Relaxed structures from a DFT study of interstitial O at the 90° Shockley partial in Si (Fd-3m)

They can include metastable forms and reference structures, such as a clean host or a free molecule. Learned potentials proposed many of the starting structures, and made any amorphous part.

The defect in the dipole's cell (OSi576), relaxed in r2SCAN:
577
Lattice="18.8433 -18.9121 -0.0004 21.0148 18.9121 -0.0003 0 0 15.3992" pbc="T T T"
Si 16.465 -12.993 0.042
Si 23.093 -12.992 0.046
Si 18.676 -12.215 0.039
Si 25.265 -12.154 0.039
Si 18.626 -9.861 -0.001
Si 11.961 -9.809 0.028
Si 7.476 -6.661 0.049
Si 9.705 -5.789 0.046
Si 31.754 -2.78 0.05
Si 30.886 3.517 0.041
Si 30.806 5.887 0.032
Si 33.017 6.724 0.04
Si 26.266 9.039 0.001
Si 21.792 9.843 -0.002
Si 28.5 9.852 0.03
Si 15.166 12.18 0.025
Si 21.758 12.204 0.034
Si 17.343 13.005 0.032
Si 23.973 12.99 0.044
Si 21.02 -16.154 0.097
Si 16.574 -15.351 0.079
Si 9.693 -3.373 0.068
Si 5.069 -2.752 0.105
Si 35.38 2.765 0.085
Si 8.653 2.898 0.13
Si 4.351 3.567 0.1
Si 17.248 15.359 0.075
Si 23.875 15.351 0.085
Si 19.427 16.161 0.086
Si 31.615 -0.406 0.186
Si 37.968 -0.391 0.175
Si 2.493 0.4 0.184
Si 35.714 0.408 0.214
Si 4.747 -0.396 0.256
O 26.952 -0.373 0.357
Si 9.093 0.62 0.533
Si 28.243 -0.587 1.365
Si 11.359 0.631 1.43
Si 15.728 -0.394 1.7
Si 26.351 -3.654 1.836
Si 13.139 -3.472 1.828
Si 28.538 -2.884 1.791
Si 15.437 -2.741 1.828
Si 22.226 -0.409 1.84
Si 17.986 0.395 1.771
Si 24.418 0.398 1.845
Si 18.285 2.743 1.824
Si 24.979 2.711 1.829
Si 11.781 2.913 1.787
Si 27.331 3.408 1.8
Si 20.525 3.543 1.841
Si 13.994 3.601 1.807
Si 14.057 5.941 1.844
Si 21.938 -9.863 1.924
Si 15.298 -9.835 1.93
Si 28.523 -9.792 1.868
Si 17.526 -9.06 1.922
Si 24.133 -9.063 1.918
Si 30.73 -6.768 1.851
Si 17.542 -6.699 1.884
Si 24.131 -6.729 1.884
Si 26.335 -5.974 1.865
Si 13.081 -5.853 1.882
Si 19.768 -5.918 1.881
Si 32.899 -5.935 1.934
Si 19.85 -3.561 1.851
Si 22.072 -2.767 1.851
Si 27.364 5.812 1.864
Si 20.638 5.903 1.873
Si 29.616 6.625 1.947
Si 16.263 6.708 1.868
Si 22.874 6.688 1.883
Si 9.692 6.804 1.863
Si 16.282 9.053 1.902
Si 22.905 9.053 1.918
Si 11.903 9.825 1.862
Si 25.138 9.834 1.928
Si 18.481 9.854 1.914
Si 17.708 -16.146 2.014
Si 19.904 -15.356 2.014
Si 13.115 -13 1.976
Si 19.792 -13.002 1.971
Si 15.338 -12.204 1.965
Si 21.988 -12.212 1.966
Si 10.82 -9.024 1.956
Si 10.825 -6.62 1.96
Si 6.32 -5.892 1.979
Si 32.828 -3.589 1.971
Si 6.247 -3.519 2.017
Si 34.979 -2.751 2.003
Si 8.466 -2.651 2.029
Si 31.999 2.708 2.017
Si 5.448 2.767 2.036
Si 34.219 3.542 2.009
Si 7.575 3.662 2.042
Si 7.515 5.994 1.97
Si 29.615 9.03 1.956
Si 18.443 12.209 1.95
Si 25.111 12.207 1.963
Si 20.643 12.998 1.963
Si 20.539 15.355 2.004
Si 22.737 16.146 2.017
Si 1.425 -0.405 2.102
Si 34.587 -0.407 2.142
Si 39.035 0.407 2.093
Si 5.814 0.419 2.205
Si 32.286 0.353 2.277
Si 8.092 -0.312 2.392
Si 12.37 -0.303 3.426
Si 27.812 0.34 3.503
Si 14.661 0.409 3.603
Si 29.608 -3.72 3.718
Si 12.019 -2.645 3.745
Si 19.006 -0.404 3.731
Si 25.568 -0.409 3.703
Si 14.999 2.753 3.725
Si 10.781 3.762 3.737
Si 25.226 -9.834 3.846
Si 20.849 -9.061 3.845
Si 27.424 -9.059 3.801
Si 14.187 -6.671 3.813
Si 20.864 -6.705 3.81
Si 27.416 -6.743 3.787
Si 29.626 -6.031 3.759
Si 16.438 -5.908 3.805
Si 23.075 -5.907 3.804
Si 23.154 -3.554 3.775
Si 16.524 -3.545 3.765
Si 18.777 -2.76 3.774
Si 25.367 -2.767 3.753
Si 21.233 0.408 3.771
Si 28.37 2.649 3.773
Si 21.606 2.751 3.765
Si 17.223 3.54 3.753
Si 23.884 3.534 3.763
Si 17.329 5.897 3.788
Si 23.981 5.897 3.804
Si 10.787 6.067 3.775
Si 26.244 6.646 3.799
Si 19.545 6.695 3.802
Si 13.004 6.75 3.773
Si 26.265 9.034 3.843
Si 13.002 9.072 3.787
Si 19.575 9.054 3.834
Si 21.792 9.842 3.847
Si 15.195 9.856 3.822
Si 21.019 -16.158 3.946
Si 16.574 -15.35 3.933
Si 16.468 -12.991 3.895
Si 23.09 -12.999 3.897
Si 18.681 -12.207 3.89
Si 25.262 -12.165 3.891
Si 11.93 -9.853 3.881
Si 18.637 -9.849 3.852
Si 14.167 -9.052 3.85
Si 7.476 -6.661 3.899
Si 9.704 -5.789 3.897
Si 9.693 -3.374 3.918
Si 31.745 -2.864 3.926
Si 35.379 2.762 3.941
Si 30.724 3.373 3.903
Si 30.719 5.791 3.89
Si 32.954 6.66 3.894
Si 28.499 9.852 3.879
Si 15.157 12.197 3.854
Si 21.758 12.203 3.882
Si 17.339 13.006 3.877
Si 23.974 12.989 3.893
Si 23.876 15.35 3.933
Si 17.237 15.358 3.92
Si 19.418 16.158 3.931
Si 5.071 -2.753 3.954
Si 37.94 -0.397 4.006
Si 2.495 0.397 4.032
Si 35.673 0.4 4.046
Si 8.656 2.899 3.979
Si 4.35 3.562 3.95
Si 4.749 -0.397 4.105
Si 31.261 -0.589 4.279
Si 9.098 0.621 4.382
Si 28.999 -0.623 5.238
Si 11.362 0.633 5.281
Si 28.62 -2.901 5.637
Si 15.714 -0.394 5.565
Si 17.964 0.399 5.648
Si 11.782 2.915 5.638
Si 28.524 -9.8 5.721
Si 30.727 -6.771 5.695
Si 17.548 -6.697 5.734
Si 24.155 -6.703 5.729
Si 13.077 -5.855 5.733
Si 19.778 -5.908 5.73
Si 26.359 -5.933 5.706
Si 26.407 -3.596 5.673
Si 13.135 -3.474 5.681
Si 19.873 -3.55 5.699
Si 15.43 -2.741 5.684
Si 22.104 -2.747 5.699
Si 22.342 -0.394 5.669
Si 24.584 0.405 5.651
Si 18.284 2.745 5.679
Si 24.961 2.745 5.701
Si 20.526 3.547 5.696
Si 27.264 3.49 5.699
Si 13.996 3.603 5.659
Si 14.057 5.943 5.694
Si 20.637 5.906 5.725
Si 27.339 5.864 5.741
Si 16.264 6.711 5.714
Si 22.874 6.689 5.735
Si 9.694 6.797 5.715
Si 16.281 9.057 5.743
Si 11.902 9.822 5.709
Si 13.099 -13.018 5.822
Si 19.796 -12.998 5.82
Si 15.326 -12.211 5.812
Si 21.992 -12.203 5.815
Si 21.948 -9.85 5.774
Si 15.295 -9.841 5.779
Si 17.525 -9.059 5.771
Si 10.815 -9.028 5.806
Si 24.143 -9.045 5.765
Si 10.823 -6.623 5.811
Si 32.908 -5.968 5.791
Si 6.32 -5.892 5.828
Si 32.84 -3.635 5.839
Si 34.19 3.523 5.849
Si 7.516 5.99 5.821
Si 29.6 6.626 5.806
Si 29.612 9.03 5.806
Si 22.905 9.052 5.768
Si 25.138 9.83 5.775
Si 18.482 9.852 5.762
Si 18.442 12.207 5.796
Si 25.112 12.204 5.81
Si 20.642 12.995 5.81
Si 20.538 15.352 5.848
Si 17.711 -16.146 5.861
Si 19.907 -15.353 5.862
Si 6.248 -3.52 5.865
Si 34.978 -2.759 5.852
Si 8.466 -2.651 5.878
Si 1.418 -0.408 5.942
Si 39.022 0.404 5.924
Si 31.965 2.662 5.852
Si 5.451 2.765 5.884
Si 7.576 3.66 5.891
Si 22.737 16.143 5.863
Si 34.605 -0.412 5.995
Si 32.31 0.314 6.146
Si 5.821 0.419 6.051
Si 8.096 -0.313 6.239
Si 12.362 -0.302 7.281
Si 28.041 0.312 7.275
Si 25.743 -0.403 7.497
Si 14.65 0.412 7.462
Si 27.425 -9.05 7.647
Si 27.422 -6.73 7.632
Si 29.639 -6.046 7.619
Si 29.642 -3.741 7.582
Si 16.536 -3.54 7.613
Si 23.19 -3.536 7.618
Si 18.795 -2.753 7.62
Si 25.413 -2.746 7.595
Si 12.014 -2.645 7.596
Si 19.058 -0.401 7.573
Si 21.309 0.406 7.602
Si 28.406 2.651 7.598
Si 15 2.756 7.578
Si 21.607 2.756 7.623
Si 17.225 3.545 7.607
Si 23.871 3.544 7.634
Si 10.779 3.76 7.589
Si 17.328 5.903 7.639
Si 10.786 6.065 7.628
Si 13.001 6.751 7.623
Si 13 9.073 7.639
Si 16.468 -12.989 7.74
Si 23.095 -12.994 7.745
Si 18.682 -12.203 7.737
Si 25.265 -12.159 7.739
Si 11.933 -9.849 7.729
Si 18.642 -9.843 7.699
Si 25.23 -9.826 7.693
Si 20.856 -9.051 7.693
Si 14.17 -9.049 7.699
Si 7.474 -6.659 7.749
Si 14.192 -6.668 7.661
Si 20.879 -6.694 7.657
Si 16.445 -5.903 7.653
Si 23.093 -5.892 7.65
Si 9.702 -5.789 7.746
Si 30.741 3.379 7.748
Si 30.728 5.795 7.738
Si 23.976 5.906 7.663
Si 19.548 6.694 7.656
Si 26.229 6.675 7.671
Si 32.958 6.664 7.742
Si 19.576 9.052 7.685
Si 26.258 9.052 7.705
Si 15.201 9.838 7.674
Si 21.795 9.838 7.7
Si 28.496 9.855 7.731
Si 15.168 12.17 7.707
Si 21.76 12.199 7.731
Si 17.343 13 7.725
Si 23.976 12.982 7.743
Si 21.026 -16.155 7.791
Si 16.571 -15.349 7.775
Si 9.69 -3.374 7.769
Si 31.775 -2.886 7.79
Si 5.071 -2.755 7.801
Si 35.375 2.758 7.78
Si 8.653 2.898 7.829
Si 4.355 3.566 7.797
Si 23.878 15.344 7.78
Si 17.246 15.352 7.766
Si 19.425 16.156 7.778
Si 4.755 -0.397 7.946
Si 37.958 -0.397 7.852
Si 2.506 0.4 7.865
Si 35.698 0.399 7.89
Si 31.333 -0.606 8.164
Si 9.089 0.62 8.234
Si 29.075 -0.609 9.134
Si 11.351 0.633 9.133
Si 15.732 -0.393 9.408
Si 26.435 -3.585 9.522
Si 13.137 -3.472 9.528
Si 19.891 -3.542 9.543
Si 28.651 -2.889 9.49
Si 15.433 -2.739 9.528
Si 22.129 -2.739 9.54
Si 22.428 -0.391 9.503
Si 17.994 0.397 9.487
Si 24.706 0.395 9.47
Si 18.291 2.746 9.532
Si 24.991 2.742 9.547
Si 11.779 2.913 9.489
Si 27.292 3.478 9.537
Si 13.992 3.607 9.508
Si 14.055 5.947 9.546
Si 15.301 -9.835 9.626
Si 21.954 -9.844 9.621
Si 28.523 -9.793 9.571
Si 17.532 -9.053 9.618
Si 24.149 -9.037 9.613
Si 30.734 -6.773 9.559
Si 17.557 -6.69 9.581
Si 24.166 -6.693 9.577
Si 32.923 -5.99 9.64
Si 13.079 -5.853 9.58
Si 19.79 -5.901 9.577
Si 26.371 -5.923 9.555
Si 20.535 3.543 9.558
Si 20.64 5.903 9.582
Si 27.352 5.856 9.586
Si 16.262 6.711 9.568
Si 22.877 6.684 9.6
Si 9.692 6.803 9.565
Si 22.905 9.05 9.626
Si 16.282 9.055 9.6
Si 11.904 9.821 9.566
Si 18.483 9.85 9.612
Si 25.138 9.83 9.64
Si 18.446 12.203 9.644
Si 17.723 -16.141 9.7
Si 19.915 -15.347 9.706
Si 13.109 -13.011 9.668
Si 19.803 -12.992 9.665
Si 15.334 -12.205 9.659
Si 21.998 -12.197 9.662
Si 10.817 -9.024 9.654
Si 10.824 -6.62 9.658
Si 6.318 -5.891 9.68
Si 32.874 -3.665 9.689
Si 6.244 -3.518 9.716
Si 35.002 -2.764 9.703
Si 8.462 -2.651 9.728
Si 39.072 0.413 9.748
Si 31.987 2.664 9.697
Si 5.448 2.766 9.735
Si 34.207 3.531 9.693
Si 7.574 3.661 9.742
Si 7.515 5.992 9.671
Si 29.608 6.63 9.653
Si 29.615 9.034 9.655
Si 25.11 12.204 9.669
Si 20.646 12.994 9.658
Si 20.544 15.349 9.694
Si 22.742 16.142 9.709
Si 1.448 -0.405 9.778
Si 34.662 -0.411 9.843
Si 5.809 0.418 9.903
Si 32.386 0.322 9.995
Si 8.086 -0.313 10.092
Si 12.364 -0.302 11.125
Si 28.113 0.324 11.18
Si 14.653 0.411 11.3
Si 29.65 -3.718 11.45
Si 25.423 -2.744 11.442
Si 12.016 -2.644 11.444
Si 19.085 -0.403 11.411
Si 25.803 -0.409 11.374
Si 21.353 0.394 11.437
Si 28.44 2.663 11.445
Si 14.996 2.755 11.424
Si 10.778 3.762 11.438
Si 18.649 -9.837 11.547
Si 25.231 -9.824 11.542
Si 14.176 -9.043 11.546
Si 20.862 -9.047 11.541
Si 27.426 -9.042 11.499
Si 14.194 -6.664 11.508
Si 20.885 -6.69 11.505
Si 27.425 -6.72 11.487
Si 29.641 -6.028 11.475
Si 16.446 -5.9 11.498
Si 23.099 -5.888 11.498
Si 16.536 -3.538 11.455
Si 23.197 -3.533 11.465
Si 18.794 -2.752 11.458
Si 21.635 2.746 11.479
Si 17.22 3.544 11.454
Si 23.914 3.515 11.501
Si 17.326 5.901 11.489
Si 23.993 5.884 11.52
Si 10.785 6.068 11.477
Si 26.254 6.639 11.536
Si 19.544 6.698 11.505
Si 13.001 6.754 11.476
Si 13.001 9.077 11.495
Si 19.574 9.056 11.537
Si 15.201 9.843 11.532
Si 21.019 -16.155 11.643
Si 16.596 -15.336 11.618
Si 16.483 -12.978 11.586
Si 23.093 -12.994 11.594
Si 18.693 -12.195 11.584
Si 25.264 -12.158 11.589
Si 11.939 -9.841 11.576
Si 7.474 -6.658 11.598
Si 9.703 -5.788 11.595
Si 9.69 -3.372 11.617
Si 31.812 -2.913 11.625
Si 35.41 2.773 11.616
Si 30.77 3.398 11.59
Si 4.351 3.566 11.648
Si 30.742 5.808 11.584
Si 32.971 6.675 11.588
Si 26.269 9.03 11.562
Si 21.791 9.844 11.551
Si 28.499 9.855 11.58
Si 15.171 12.177 11.571
Si 21.757 12.205 11.584
Si 17.352 12.994 11.575
Si 23.972 12.991 11.596
Si 17.261 15.343 11.616
Si 23.874 15.352 11.634
Si 19.437 16.155 11.625
Si 5.069 -2.752 11.654
Si 38.035 -0.392 11.673
Si 2.49 0.399 11.728
Si 35.82 0.425 11.683
Si 8.653 2.899 11.679
Si 4.744 -0.396 11.805
Si 31.457 -0.626 11.978
Si 9.09 0.62 12.083
Si 29.266 -0.592 12.978
Si 11.355 0.632 12.98
Si 15.728 -0.393 13.245
Si 17.987 0.396 13.313
Si 11.779 2.913 13.337
Si 28.525 -9.79 13.42
Si 30.733 -6.756 13.416
Si 17.553 -6.689 13.427
Si 24.165 -6.691 13.429
Si 13.083 -5.85 13.429
Si 19.781 -5.907 13.422
Si 26.374 -5.901 13.409
Si 26.421 -3.555 13.387
Si 13.14 -3.471 13.375
Si 19.873 -3.547 13.384
Si 22.105 -2.756 13.381
Si 28.647 -2.838 13.352
Si 15.437 -2.739 13.374
Si 22.43 -0.408 13.363
Si 24.728 0.357 13.351
Si 18.287 2.744 13.373
Si 25.034 2.706 13.43
Si 27.365 3.406 13.429
Si 20.528 3.544 13.392
Si 13.992 3.603 13.357
Si 14.056 5.942 13.395
Si 20.638 5.903 13.425
Si 16.262 6.71 13.419
Si 22.875 6.687 13.438
Si 9.693 6.805 13.414
Si 11.903 9.834 13.419
Si 13.134 -12.984 13.514
Si 19.798 -12.994 13.518
Si 15.353 -12.191 13.506
Si 21.995 -12.199 13.513
Si 15.308 -9.824 13.474
Si 21.953 -9.845 13.471
Si 17.535 -9.05 13.466
Si 10.824 -9.019 13.503
Si 24.15 -9.035 13.462
Si 10.827 -6.617 13.507
Si 32.922 -5.967 13.503
Si 6.319 -5.891 13.529
Si 35.012 -2.767 13.543
Si 32.051 2.711 13.519
Si 34.252 3.563 13.531
Si 27.381 5.811 13.46
Si 7.516 5.994 13.52
Si 29.625 6.637 13.504
Si 29.619 9.038 13.502
Si 16.282 9.054 13.454
Si 22.905 9.052 13.47
Si 25.138 9.833 13.482
Si 18.481 9.853 13.466
Si 18.444 12.207 13.502
Si 25.11 12.207 13.515
Si 20.643 12.999 13.513
Si 17.713 -16.142 13.559
Si 19.908 -15.35 13.561
Si 32.865 -3.636 13.562
Si 6.245 -3.518 13.567
Si 8.464 -2.651 13.578
Si 34.833 -0.4 13.616
Si 39.034 0.409 13.635
Si 5.447 2.767 13.585
Si 7.574 3.662 13.592
Si 20.541 15.356 13.553
Si 22.738 16.148 13.566
Si 1.424 -0.403 13.651
Si 32.653 0.397 13.684
Si 5.81 0.419 13.755
Si 8.088 -0.312 13.941
Si 12.368 -0.303 14.973
Si 14.659 0.409 15.147
Si 29.497 0.43 15.114
Si 19.05 -0.402 15.244
Si 27.429 -9.035 15.346
Si 27.428 -6.711 15.334
Si 29.641 -5.993 15.329
Si 16.452 -5.895 15.349
Si 29.629 -3.672 15.304
Si 23.06 -3.644 15.319
Si 16.538 -3.535 15.306
Si 25.246 -2.916 15.309
Si 18.794 -2.754 15.309
Si 12.019 -2.645 15.293
Si 21.297 0.402 15.26
Si 21.612 2.75 15.313
Si 28.673 2.682 15.312
Si 14.999 2.752 15.273
Si 17.222 3.541 15.301
Si 23.883 3.529 15.32
Si 10.778 3.761 15.288
Si 17.328 5.898 15.338
Si 10.785 6.067 15.326
Si 13.002 6.75 15.324
Si 13.002 9.071 15.34
Si 25.232 -9.819 15.392
Si 20.835 -9.084 15.392
Si 14.192 -9.024 15.397
Si 14.203 -6.651 15.359
Si 20.834 -6.739 15.355
Si 23.037 -5.972 15.351
Si 25.375 -0.606 15.392
Si 23.985 5.894 15.356
Si 19.545 6.696 15.352
Si 26.244 6.652 15.363
Si 19.575 9.055 15.386
Si 15.199 9.845 15.383
